Relaxed structures from a DFT study of the reaction BCl3(g) → BCl2* + Cl* (dissociative adsorption; the two halves go to neighbouring atoms of two dimers in one row) at whichever two nearby dimer atoms give the lowest path (bare Si and bare Si) on clean Si(001)-2×1

They can include metastable forms and reference structures, such as a clean host or a free molecule. Learned potentials proposed many of the starting structures, and made any amorphous part.

A slab (BCl3H32Si112), relaxed in r2SCAN+rVV10 with the first 64 atoms held:
148
Lattice="15.3748 0 0 0 15.3748 0 0 0 25" pbc="T T F"
H 1.922 0.789 6
H 5.766 0.789 6
H 9.609 0.789 6
H 13.453 0.789 6
H 1.922 3.055 6
H 5.766 3.055 6
H 9.609 3.055 6
H 13.453 3.055 6
H 1.922 4.633 6
H 5.766 4.633 6
H 9.609 4.633 6
H 13.453 4.633 6
H 1.922 6.899 6
H 5.766 6.899 6
H 9.609 6.899 6
H 13.453 6.899 6
H 1.922 8.476 6
H 5.766 8.476 6
H 9.609 8.476 6
H 13.453 8.476 6
H 1.922 10.742 6
H 5.766 10.742 6
H 9.609 10.742 6
H 13.453 10.742 6
H 1.922 12.32 6
H 5.766 12.32 6
H 9.609 12.32 6
H 13.453 12.32 6
H 1.922 14.586 6
H 5.766 14.586 6
H 9.609 14.586 6
H 13.453 14.586 6
Si 1.922 1.922 6.968
Si 5.766 1.922 6.968
Si 9.609 1.922 6.968
Si 13.453 1.922 6.968
Si 1.922 5.766 6.968
Si 5.766 5.766 6.968
Si 9.609 5.766 6.968
Si 13.453 5.766 6.968
Si 1.922 9.609 6.968
Si 5.766 9.609 6.968
Si 9.609 9.609 6.968
Si 13.453 9.609 6.968
Si 1.922 13.453 6.968
Si 5.766 13.453 6.968
Si 9.609 13.453 6.968
Si 13.453 13.453 6.968
Si 0 1.922 8.327
Si 3.844 1.922 8.327
Si 7.687 1.922 8.327
Si 11.531 1.922 8.327
Si 0 5.766 8.327
Si 3.844 5.766 8.327
Si 7.687 5.766 8.327
Si 11.531 5.766 8.327
Si 0 9.609 8.327
Si 3.844 9.609 8.327
Si 7.687 9.609 8.327
Si 11.531 9.609 8.327
Si 0 13.453 8.327
Si 3.844 13.453 8.327
Si 7.687 13.453 8.327
Si 11.531 13.453 8.327
Si 3.856 0.002 9.681
Si 7.623 -0.001 9.685
Si 15.318 0.004 9.677
Si 3.908 3.844 9.68
Si 7.678 3.844 9.692
Si 11.599 3.844 9.686
Si 15.358 3.844 9.69
Si 3.856 7.686 9.681
Si 7.623 7.689 9.684
Si 11.547 7.69 9.691
Si 15.318 7.683 9.677
Si 3.901 11.531 9.679
Si 7.66 11.531 9.68
Si 11.594 11.531 9.68
Si 15.363 11.531 9.682
Si 11.547 15.372 9.691
Si 1.892 0.002 10.943
Si 1.956 3.844 10.941
Si 1.892 7.686 10.943
Si 1.952 11.531 10.944
Si 9.63 11.531 10.927
Si 9.651 3.844 10.953
Si 9.573 7.69 10.953
Si 9.573 15.372 10.953
Si 5.73 0.004 11.136
Si 13.437 0.011 11.132
Si 5.793 3.844 11.14
Si 5.73 7.683 11.136
Si 13.437 7.675 11.131
Si 5.784 11.531 11.137
Si 13.485 11.531 11.133
Si 13.48 3.844 11.153
Si 1.926 1.924 12.269
Si 9.616 1.917 12.287
Si 1.926 5.764 12.27
Si 9.616 5.771 12.287
Si 1.919 9.607 12.268
Si 9.601 9.628 12.27
Si 9.601 13.434 12.27
Si 1.92 13.456 12.269
Si 5.761 1.922 12.548
Si 5.761 5.765 12.547
Si 5.737 9.606 12.539
Si 13.489 9.597 12.523
Si 5.737 13.456 12.539
Si 13.488 13.465 12.523
Si 13.458 1.92 12.564
Si 13.458 5.767 12.563
Si 11.463 9.648 13.742
Si 11.463 13.415 13.744
Si 0.116 1.814 13.81
Si 7.786 1.814 13.802
Si 3.739 2.028 13.807
Si 11.43 2.021 13.832
Si 3.74 5.662 13.808
Si 11.431 5.667 13.832
Si 0.116 5.872 13.811
Si 7.786 5.871 13.802
Si 0.115 9.503 13.806
Si 7.755 9.492 13.795
Si 3.724 9.721 13.811
Si 3.725 13.343 13.811
Si 0.115 13.558 13.806
Si 7.755 13.566 13.794
Si 2.846 0.001 14.541
Si 1.007 3.843 14.543
Si 8.664 3.842 14.542
Si 2.846 7.689 14.541
Si 10.535 0.001 14.588
Si 10.536 7.687 14.588
Si 0.973 11.531 14.565
Si 8.532 11.529 14.563
Si 10.876 11.531 15.013
Si 3.231 3.845 15.267
Si 10.886 3.844 15.265
Si 0.625 7.691 15.269
Si 8.287 7.689 15.269
Si 3.213 11.532 15.283
Si 0.625 15.371 15.269
Si 8.287 15.37 15.268
Cl 13.542 11.542 16.545
B 11.682 11.527 16.885
Cl 11.173 9.974 17.727
Cl 11.152 13.063 17.743

A slab (BCl3H32Si112), relaxed in r2SCAN+rVV10 with the first 64 atoms held:
148
Lattice="15.3748 0 0 0 15.3748 0 0 0 25" pbc="T T F"
H 1.922 0.789 6
H 5.766 0.789 6
H 9.609 0.789 6
H 13.453 0.789 6
H 1.922 3.055 6
H 5.766 3.055 6
H 9.609 3.055 6
H 13.453 3.055 6
H 1.922 4.633 6
H 5.766 4.633 6
H 9.609 4.633 6
H 13.453 4.633 6
H 1.922 6.899 6
H 5.766 6.899 6
H 9.609 6.899 6
H 13.453 6.899 6
H 1.922 8.476 6
H 5.766 8.476 6
H 9.609 8.476 6
H 13.453 8.476 6
H 1.922 10.742 6
H 5.766 10.742 6
H 9.609 10.742 6
H 13.453 10.742 6
H 1.922 12.32 6
H 5.766 12.32 6
H 9.609 12.32 6
H 13.453 12.32 6
H 1.922 14.586 6
H 5.766 14.586 6
H 9.609 14.586 6
H 13.453 14.586 6
Si 1.922 1.922 6.968
Si 5.766 1.922 6.968
Si 9.609 1.922 6.968
Si 13.453 1.922 6.968
Si 1.922 5.766 6.968
Si 5.766 5.766 6.968
Si 9.609 5.766 6.968
Si 13.453 5.766 6.968
Si 1.922 9.609 6.968
Si 5.766 9.609 6.968
Si 9.609 9.609 6.968
Si 13.453 9.609 6.968
Si 1.922 13.453 6.968
Si 5.766 13.453 6.968
Si 9.609 13.453 6.968
Si 13.453 13.453 6.968
Si 0 1.922 8.327
Si 3.844 1.922 8.327
Si 7.687 1.922 8.327
Si 11.531 1.922 8.327
Si 0 5.766 8.327
Si 3.844 5.766 8.327
Si 7.687 5.766 8.327
Si 11.531 5.766 8.327
Si 0 9.609 8.327
Si 3.844 9.609 8.327
Si 7.687 9.609 8.327
Si 11.531 9.609 8.327
Si 0 13.453 8.327
Si 3.844 13.453 8.327
Si 7.687 13.453 8.327
Si 11.531 13.453 8.327
Si 3.866 0 9.687
Si 7.63 -0.001 9.689
Si 11.545 0.001 9.685
Si 15.316 0.002 9.678
Si 3.908 3.844 9.682
Si 7.673 3.844 9.687
Si 11.597 3.844 9.681
Si 15.359 3.844 9.687
Si 3.863 7.687 9.686
Si 7.629 7.688 9.688
Si 11.545 7.686 9.685
Si 15.316 7.686 9.679
Si 3.905 11.531 9.683
Si 7.656 11.531 9.678
Si 11.588 11.531 9.678
Si 15.36 11.531 9.685
Si 1.894 0.001 10.938
Si 1.954 3.844 10.942
Si 9.645 3.844 10.94
Si 1.893 7.688 10.94
Si 1.953 11.531 10.945
Si 9.625 11.531 10.921
Si 9.584 7.688 10.955
Si 9.584 15.369 10.958
Si 13.428 0.011 11.129
Si 5.794 3.844 11.143
Si 13.48 3.845 11.144
Si 5.739 7.689 11.147
Si 13.428 7.679 11.13
Si 5.786 11.531 11.146
Si 13.476 11.532 11.131
Si 5.742 15.371 11.15
Si 1.92 1.921 12.267
Si 9.613 1.926 12.276
Si 1.92 5.767 12.268
Si 9.612 5.76 12.278
Si 1.921 9.607 12.272
Si 9.569 9.623 12.252
Si 9.574 13.434 12.26
Si 1.919 13.456 12.268
Si 13.467 9.603 12.526
Si 13.468 13.463 12.525
Si 5.762 1.924 12.554
Si 13.45 1.923 12.554
Si 5.762 5.763 12.554
Si 13.45 5.767 12.553
Si 5.766 9.609 12.557
Si 5.77 13.45 12.563
Si 11.423 9.639 13.737
Si 11.428 13.431 13.743
Si 0.105 1.812 13.803
Si 7.792 1.826 13.806
Si 3.732 2.03 13.807
Si 11.426 2.046 13.819
Si 11.428 5.645 13.819
Si 3.732 5.662 13.806
Si 0.104 5.877 13.803
Si 7.791 5.86 13.81
Si 0.102 9.494 13.801
Si 7.803 9.557 13.79
Si 3.737 9.718 13.81
Si 3.734 13.348 13.804
Si 7.81 13.506 13.807
Si 0.102 13.571 13.8
Si 2.846 0.001 14.54
Si 10.493 0.041 14.539
Si 0.98 3.845 14.538
Si 2.847 7.691 14.542
Si 10.493 7.652 14.531
Si 0.97 11.533 14.523
Si 8.691 3.844 14.553
Si 8.346 11.513 14.992
Si 10.755 11.535 14.974
Si 8.286 7.706 15.222
Si 8.285 15.364 15.231
Si 0.62 0.003 15.271
Si 3.202 3.846 15.26
Si 10.918 3.845 15.292
Si 0.621 7.687 15.27
Si 3.184 11.535 15.253
Cl 11.613 11.513 16.866
B 7.61 11.563 16.86
Cl 6.242 10.555 17.277
Cl 8.252 12.655 18.058

A slab (BCl3H32Si112), relaxed in r2SCAN+rVV10 with the first 64 atoms held:
148
Lattice="15.3748 0 0 0 15.3748 0 0 0 25" pbc="T T F"
H 1.922 0.789 6
H 5.766 0.789 6
H 9.609 0.789 6
H 13.453 0.789 6
H 1.922 3.055 6
H 5.766 3.055 6
H 9.609 3.055 6
H 13.453 3.055 6
H 1.922 4.633 6
H 5.766 4.633 6
H 9.609 4.633 6
H 13.453 4.633 6
H 1.922 6.899 6
H 5.766 6.899 6
H 9.609 6.899 6
H 13.453 6.899 6
H 1.922 8.476 6
H 5.766 8.476 6
H 9.609 8.476 6
H 13.453 8.476 6
H 1.922 10.742 6
H 5.766 10.742 6
H 9.609 10.742 6
H 13.453 10.742 6
H 1.922 12.32 6
H 5.766 12.32 6
H 9.609 12.32 6
H 13.453 12.32 6
H 1.922 14.586 6
H 5.766 14.586 6
H 9.609 14.586 6
H 13.453 14.586 6
Si 1.922 1.922 6.968
Si 5.766 1.922 6.968
Si 9.609 1.922 6.968
Si 13.453 1.922 6.968
Si 1.922 5.766 6.968
Si 5.766 5.766 6.968
Si 9.609 5.766 6.968
Si 13.453 5.766 6.968
Si 1.922 9.609 6.968
Si 5.766 9.609 6.968
Si 9.609 9.609 6.968
Si 13.453 9.609 6.968
Si 1.922 13.453 6.968
Si 5.766 13.453 6.968
Si 9.609 13.453 6.968
Si 13.453 13.453 6.968
Si 0 1.922 8.327
Si 3.844 1.922 8.327
Si 7.687 1.922 8.327
Si 11.531 1.922 8.327
Si 0 5.766 8.327
Si 3.844 5.766 8.327
Si 7.687 5.766 8.327
Si 11.531 5.766 8.327
Si 0 9.609 8.327
Si 3.844 9.609 8.327
Si 7.687 9.609 8.327
Si 11.531 9.609 8.327
Si 0 13.453 8.327
Si 3.844 13.453 8.327
Si 7.687 13.453 8.327
Si 11.531 13.453 8.327
Si 3.862 0 9.689
Si 7.626 0.001 9.686
Si 11.542 -0.001 9.689
Si 15.31 0 9.682
Si 3.908 3.841 9.677
Si 7.68 3.85 9.698
Si 11.594 3.846 9.688
Si 15.364 3.842 9.684
Si 3.859 7.687 9.68
Si 7.629 7.685 9.681
Si 11.556 7.687 9.68
Si 15.315 7.686 9.679
Si 3.898 11.534 9.675
Si 7.664 11.529 9.683
Si 11.587 11.529 9.685
Si 15.357 11.533 9.68
Si 1.89 0.002 10.941
Si 1.958 3.84 10.941
Si 1.893 7.685 10.94
Si 9.591 7.67 10.934
Si 1.948 11.534 10.938
Si 9.629 11.534 10.947
Si 9.577 0.011 10.954
Si 9.652 3.848 10.972
Si 5.739 0.009 11.148
Si 13.423 0.001 11.141
Si 5.786 3.831 11.135
Si 13.488 3.832 11.136
Si 5.736 7.681 11.131
Si 13.432 7.681 11.137
Si 5.78 11.545 11.127
Si 13.481 11.539 11.134
Si 9.613 9.59 12.249
Si 1.925 1.921 12.274
Si 9.592 1.923 12.292
Si 1.93 5.764 12.266
Si 9.617 5.789 12.302
Si 1.919 9.61 12.261
Si 1.917 13.454 12.266
Si 9.6 13.452 12.277
Si 5.741 5.756 12.53
Si 13.475 5.754 12.536
Si 5.723 9.618 12.514
Si 13.471 9.613 12.528
Si 5.759 13.456 12.55
Si 5.78 1.925 12.568
Si 13.448 1.917 12.554
Si 13.449 13.454 12.551
Si 7.771 5.726 13.748
Si 7.751 9.582 13.733
Si 0.104 1.813 13.803
Si 7.815 1.88 13.813
Si 3.744 2.033 13.809
Si 11.422 2.026 13.809
Si 11.48 5.608 13.826
Si 3.736 5.653 13.811
Si 0.118 5.866 13.796
Si 0.11 9.505 13.798
Si 3.723 9.721 13.805
Si 11.444 9.713 13.767
Si 3.731 13.35 13.801
Si 11.418 13.357 13.802
Si 0.103 13.562 13.805
Si 7.777 13.581 13.817
Si 2.852 0.007 14.539
Si 10.521 0.013 14.533
Si 0.995 3.837 14.539
Si 2.854 7.685 14.541
Si 0.991 11.535 14.538
Si 8.686 11.565 14.534
Si 10.739 7.651 14.555
Si 8.394 7.665 14.941
Si 8.457 3.836 14.977
Si 8.304 0.031 15.242
Si 10.909 11.519 15.236
Si 0.627 0.001 15.263
Si 3.216 3.841 15.272
Si 10.88 3.822 15.268
Si 0.623 7.686 15.254
Si 3.216 11.537 15.266
Cl 7.535 3.936 16.852
B 7.792 7.652 16.852
Cl 6.087 7.862 17.191
Cl 8.918 7.447 18.162

A slab (BCl3H34Si112), relaxed in r2SCAN+rVV10 with the first 64 atoms held:
150
Lattice="15.3748 0 0 0 15.3748 0 0 0 25" pbc="T T F"
H 1.922 0.789 6
H 5.766 0.789 6
H 9.609 0.789 6
H 13.453 0.789 6
H 1.922 3.055 6
H 5.766 3.055 6
H 9.609 3.055 6
H 13.453 3.055 6
H 1.922 4.633 6
H 5.766 4.633 6
H 9.609 4.633 6
H 13.453 4.633 6
H 1.922 6.899 6
H 5.766 6.899 6
H 9.609 6.899 6
H 13.453 6.899 6
H 1.922 8.476 6
H 5.766 8.476 6
H 9.609 8.476 6
H 13.453 8.476 6
H 1.922 10.742 6
H 5.766 10.742 6
H 9.609 10.742 6
H 13.453 10.742 6
H 1.922 12.32 6
H 5.766 12.32 6
H 9.609 12.32 6
H 13.453 12.32 6
H 1.922 14.586 6
H 5.766 14.586 6
H 9.609 14.586 6
H 13.453 14.586 6
Si 1.922 1.922 6.968
Si 5.766 1.922 6.968
Si 9.609 1.922 6.968
Si 13.453 1.922 6.968
Si 1.922 5.766 6.968
Si 5.766 5.766 6.968
Si 9.609 5.766 6.968
Si 13.453 5.766 6.968
Si 1.922 9.609 6.968
Si 5.766 9.609 6.968
Si 9.609 9.609 6.968
Si 13.453 9.609 6.968
Si 1.922 13.453 6.968
Si 5.766 13.453 6.968
Si 9.609 13.453 6.968
Si 13.453 13.453 6.968
Si 0 1.922 8.327
Si 3.844 1.922 8.327
Si 7.687 1.922 8.327
Si 11.531 1.922 8.327
Si 0 5.766 8.327
Si 3.844 5.766 8.327
Si 7.687 5.766 8.327
Si 11.531 5.766 8.327
Si 0 9.609 8.327
Si 3.844 9.609 8.327
Si 7.687 9.609 8.327
Si 11.531 9.609 8.327
Si 0 13.453 8.327
Si 3.844 13.453 8.327
Si 7.687 13.453 8.327
Si 11.531 13.453 8.327
Si 3.864 0 9.687
Si 7.63 -0.001 9.689
Si 11.544 0 9.688
Si 15.316 0.002 9.68
Si 3.904 3.842 9.68
Si 7.673 3.843 9.688
Si 11.588 3.845 9.689
Si 15.352 3.843 9.687
Si 3.86 7.686 9.683
Si 7.635 7.689 9.683
Si 11.558 7.687 9.68
Si 15.316 7.686 9.678
Si 3.902 11.533 9.678
Si 7.663 11.531 9.681
Si 11.587 11.53 9.683
Si 15.356 11.532 9.685
Si 1.893 0.002 10.941
Si 1.95 3.844 10.938
Si 1.892 7.687 10.939
Si 9.596 7.694 10.939
Si 1.95 11.534 10.94
Si 9.627 11.524 10.938
Si 9.634 3.847 10.959
Si 9.582 15.366 10.961
Si 13.429 0.009 11.134
Si 5.79 3.837 11.136
Si 13.475 3.847 11.149
Si 5.741 7.687 11.131
Si 13.436 7.681 11.136
Si 5.784 11.538 11.134
Si 13.476 11.529 11.138
Si 5.741 15.373 11.147
Si 1.923 1.925 12.268
Si 9.607 1.919 12.289
Si 1.922 5.764 12.266
Si 9.643 5.779 12.266
Si 1.923 9.611 12.263
Si 9.623 9.61 12.258
Si 9.579 13.433 12.271
Si 1.925 13.455 12.269
Si 5.75 5.762 12.532
Si 5.751 9.609 12.529
Si 13.464 9.604 12.539
Si 13.469 13.462 12.532
Si 5.765 1.922 12.557
Si 13.452 1.922 12.558
Si 13.446 5.767 12.56
Si 5.77 13.452 12.557
Si 7.796 9.6 13.732
Si 0.109 1.819 13.804
Si 7.787 1.808 13.825
Si 3.735 2.033 13.807
Si 11.427 2.031 13.826
Si 3.734 5.656 13.801
Si 11.409 5.718 13.807
Si 7.79 5.807 13.753
Si 0.107 5.875 13.801
Si 0.111 9.499 13.799
Si 11.428 9.605 13.766
Si 3.736 9.716 13.795
Si 3.741 13.346 13.804
Si 11.432 13.42 13.758
Si 7.802 13.509 13.808
Si 0.11 13.562 13.804
Si 2.857 0 14.54
Si 0.997 3.849 14.538
Si 2.857 7.688 14.532
Si 0.994 11.529 14.531
Si 10.489 0.027 14.55
Si 8.715 3.818 14.552
Si 8.386 11.526 14.949
Si 8.442 7.71 15
Si 10.844 7.679 14.994
Si 10.794 11.518 14.99
Si 10.929 3.871 15.24
Si 0.632 0.003 15.259
Si 3.221 3.847 15.272
Si 0.634 7.687 15.262
Si 3.217 11.528 15.258
Si 8.276 15.347 15.254
H 11.365 7.704 16.391
H 11.305 11.537 16.39
B 7.516 7.698 16.782
Cl 5.761 7.807 16.817
Cl 7.655 11.415 16.897
Cl 8.375 7.542 18.288

A slab (BCl3H32Si112), relaxed in r2SCAN+rVV10 with the first 64 atoms held:
148
Lattice="15.3748 0 0 0 15.3748 0 0 0 25" pbc="T T F"
H 1.922 0.789 6
H 5.766 0.789 6
H 9.609 0.789 6
H 13.453 0.789 6
H 1.922 3.055 6
H 5.766 3.055 6
H 9.609 3.055 6
H 13.453 3.055 6
H 1.922 4.633 6
H 5.766 4.633 6
H 9.609 4.633 6
H 13.453 4.633 6
H 1.922 6.899 6
H 5.766 6.899 6
H 9.609 6.899 6
H 13.453 6.899 6
H 1.922 8.476 6
H 5.766 8.476 6
H 9.609 8.476 6
H 13.453 8.476 6
H 1.922 10.742 6
H 5.766 10.742 6
H 9.609 10.742 6
H 13.453 10.742 6
H 1.922 12.32 6
H 5.766 12.32 6
H 9.609 12.32 6
H 13.453 12.32 6
H 1.922 14.586 6
H 5.766 14.586 6
H 9.609 14.586 6
H 13.453 14.586 6
Si 1.922 1.922 6.968
Si 5.766 1.922 6.968
Si 9.609 1.922 6.968
Si 13.453 1.922 6.968
Si 1.922 5.766 6.968
Si 5.766 5.766 6.968
Si 9.609 5.766 6.968
Si 13.453 5.766 6.968
Si 1.922 9.609 6.968
Si 5.766 9.609 6.968
Si 9.609 9.609 6.968
Si 13.453 9.609 6.968
Si 1.922 13.453 6.968
Si 5.766 13.453 6.968
Si 9.609 13.453 6.968
Si 13.453 13.453 6.968
Si 0 1.922 8.327
Si 3.844 1.922 8.327
Si 7.687 1.922 8.327
Si 11.531 1.922 8.327
Si 0 5.766 8.327
Si 3.844 5.766 8.327
Si 7.687 5.766 8.327
Si 11.531 5.766 8.327
Si 0 9.609 8.327
Si 3.844 9.609 8.327
Si 7.687 9.609 8.327
Si 11.531 9.609 8.327
Si 0 13.453 8.327
Si 3.844 13.453 8.327
Si 7.687 13.453 8.327
Si 11.531 13.453 8.327
Si 3.863 0 9.685
Si 11.543 0 9.688
Si 15.316 0.002 9.679
Si 3.901 3.841 9.678
Si 7.67 3.843 9.685
Si 11.586 3.845 9.689
Si 15.353 3.843 9.687
Si 3.861 7.686 9.681
Si 7.639 7.69 9.687
Si 11.557 7.688 9.682
Si 15.318 7.686 9.678
Si 3.902 11.533 9.677
Si 7.667 11.531 9.684
Si 11.585 11.53 9.685
Si 15.358 11.532 9.684
Si 7.627 15.373 9.686
Si 1.893 0 10.941
Si 1.949 3.842 10.939
Si 1.894 7.686 10.939
Si 9.601 7.7 10.95
Si 1.951 11.534 10.94
Si 9.63 3.849 10.957
Si 9.631 11.53 10.951
Si 9.579 15.37 10.956
Si 13.43 0.009 11.132
Si 5.787 3.835 11.132
Si 13.476 3.844 11.147
Si 5.74 7.687 11.129
Si 13.437 7.679 11.135
Si 5.783 11.538 11.132
Si 13.478 11.53 11.136
Si 5.738 15.372 11.144
Si 1.923 1.922 12.268
Si 9.601 1.922 12.282
Si 1.922 5.763 12.265
Si 9.64 5.782 12.27
Si 1.926 9.61 12.264
Si 9.619 9.616 12.281
Si 9.573 13.443 12.279
Si 1.927 13.454 12.269
Si 5.745 5.759 12.527
Si 5.745 9.61 12.526
Si 13.479 9.603 12.535
Si 13.477 13.461 12.529
Si 5.763 1.92 12.553
Si 13.453 1.92 12.556
Si 13.454 5.763 12.557
Si 5.767 13.453 12.555
Si 7.782 5.804 13.748
Si 7.78 9.603 13.739
Si 0.11 1.814 13.805
Si 7.783 1.804 13.821
Si 3.736 2.028 13.806
Si 11.422 2.022 13.813
Si 3.734 5.655 13.8
Si 11.421 5.695 13.801
Si 0.11 5.872 13.803
Si 0.118 9.495 13.802
Si 11.457 9.606 13.776
Si 3.735 9.717 13.799
Si 3.74 13.343 13.806
Si 11.446 13.424 13.761
Si 7.794 13.516 13.809
Si 0.114 13.561 13.805
Si 10.489 0.02 14.546
Si 1.001 3.844 14.536
Si 8.706 3.815 14.543
Si 2.857 7.687 14.532
Si 0.996 11.528 14.534
Si 2.855 15.372 14.541
Si 10.822 7.667 14.917
Si 8.367 11.532 14.945
Si 10.77 11.523 14.937
Si 8.436 7.709 14.991
Si 10.92 3.856 15.232
Si 0.631 0.001 15.265
Si 3.224 3.844 15.268
Si 0.634 7.683 15.268
Si 3.218 11.528 15.265
Si 8.274 15.351 15.258
B 7.54 7.668 16.786
Cl 5.788 7.807 16.85
Cl 7.63 11.433 16.89
Cl 8.421 7.451 18.271

A slab (BCl3H32Si112), relaxed in r2SCAN+rVV10 with the first 64 atoms held:
148
Lattice="15.3748 0 0 0 15.3748 0 0 0 25" pbc="T T F"
H 1.922 0.789 6
H 5.766 0.789 6
H 9.609 0.789 6
H 13.453 0.789 6
H 1.922 3.055 6
H 5.766 3.055 6
H 9.609 3.055 6
H 13.453 3.055 6
H 1.922 4.633 6
H 5.766 4.633 6
H 9.609 4.633 6
H 13.453 4.633 6
H 1.922 6.899 6
H 5.766 6.899 6
H 9.609 6.899 6
H 13.453 6.899 6
H 1.922 8.476 6
H 5.766 8.476 6
H 9.609 8.476 6
H 13.453 8.476 6
H 1.922 10.742 6
H 5.766 10.742 6
H 9.609 10.742 6
H 13.453 10.742 6
H 1.922 12.32 6
H 5.766 12.32 6
H 9.609 12.32 6
H 13.453 12.32 6
H 1.922 14.586 6
H 5.766 14.586 6
H 9.609 14.586 6
H 13.453 14.586 6
Si 1.922 1.922 6.968
Si 5.766 1.922 6.968
Si 9.609 1.922 6.968
Si 13.453 1.922 6.968
Si 1.922 5.766 6.968
Si 5.766 5.766 6.968
Si 9.609 5.766 6.968
Si 13.453 5.766 6.968
Si 1.922 9.609 6.968
Si 5.766 9.609 6.968
Si 9.609 9.609 6.968
Si 13.453 9.609 6.968
Si 1.922 13.453 6.968
Si 5.766 13.453 6.968
Si 9.609 13.453 6.968
Si 13.453 13.453 6.968
Si 0 1.922 8.327
Si 3.844 1.922 8.327
Si 7.687 1.922 8.327
Si 11.531 1.922 8.327
Si 0 5.766 8.327
Si 3.844 5.766 8.327
Si 7.687 5.766 8.327
Si 11.531 5.766 8.327
Si 0 9.609 8.327
Si 3.844 9.609 8.327
Si 7.687 9.609 8.327
Si 11.531 9.609 8.327
Si 0 13.453 8.327
Si 3.844 13.453 8.327
Si 7.687 13.453 8.327
Si 11.531 13.453 8.327
Si 3.86 0 9.687
Si 7.623 0 9.682
Si 11.546 0 9.689
Si 15.31 0 9.684
Si 3.903 3.842 9.679
Si 7.674 3.843 9.685
Si 11.593 3.844 9.687
Si 15.356 3.843 9.686
Si 3.857 7.687 9.684
Si 7.628 7.687 9.677
Si 11.561 7.687 9.678
Si 15.312 7.687 9.683
Si 3.901 11.533 9.678
Si 7.674 11.532 9.686
Si 11.59 11.531 9.688
Si 15.354 11.531 9.687
Si 1.891 0.001 10.942
Si 9.575 -0.001 10.945
Si 1.952 3.844 10.94
Si 1.89 7.689 10.944
Si 9.591 7.687 10.921
Si 1.95 11.532 10.94
Si 9.637 3.844 10.951
Si 9.636 11.528 10.955
Si 5.739 0.001 11.144
Si 5.791 3.837 11.131
Si 13.482 3.842 11.146
Si 5.74 7.688 11.131
Si 13.431 7.686 11.146
Si 5.788 11.54 11.129
Si 13.479 11.529 11.148
Si 13.425 15.373 11.146
Si 1.925 1.923 12.268
Si 9.609 1.919 12.278
Si 1.924 5.765 12.27
Si 9.651 5.778 12.25
Si 1.921 9.613 12.27
Si 9.639 9.593 12.255
Si 1.925 13.453 12.268
Si 9.607 13.455 12.281
Si 5.75 5.762 12.528
Si 5.744 9.617 12.526
Si 5.768 1.925 12.553
Si 13.457 1.919 12.557
Si 13.455 5.762 12.555
Si 13.449 9.608 12.559
Si 5.766 13.453 12.551
Si 13.455 13.452 12.558
Si 7.8 5.802 13.733
Si 7.784 9.578 13.738
Si 0.114 1.814 13.808
Si 7.793 1.812 13.817
Si 3.74 2.035 13.804
Si 11.427 2.017 13.812
Si 3.739 5.657 13.805
Si 11.417 5.696 13.793
Si 0.11 5.872 13.806
Si 0.107 9.501 13.807
Si 3.736 9.721 13.804
Si 11.408 9.664 13.796
Si 3.74 13.343 13.803
Si 11.426 13.35 13.816
Si 0.113 13.558 13.806
Si 7.788 13.571 13.818
Si 2.866 0.001 14.538
Si 0.998 3.845 14.542
Si 8.722 3.819 14.547
Si 2.86 7.69 14.537
Si 0.998 11.528 14.542
Si 8.711 11.562 14.539
Si 10.529 15.372 14.553
Si 8.452 7.701 14.987
Si 10.868 7.675 14.955
Si 10.935 3.857 15.239
Si 10.922 11.507 15.236
Si 8.301 0.003 15.279
Si 3.224 3.845 15.27
Si 0.638 7.686 15.263
Si 3.225 11.532 15.271
Si 0.644 15.373 15.262
B 7.499 7.497 16.737
Cl 11.61 7.681 16.895
Cl 6.045 8.428 17.053
Cl 8.03 6.316 17.903
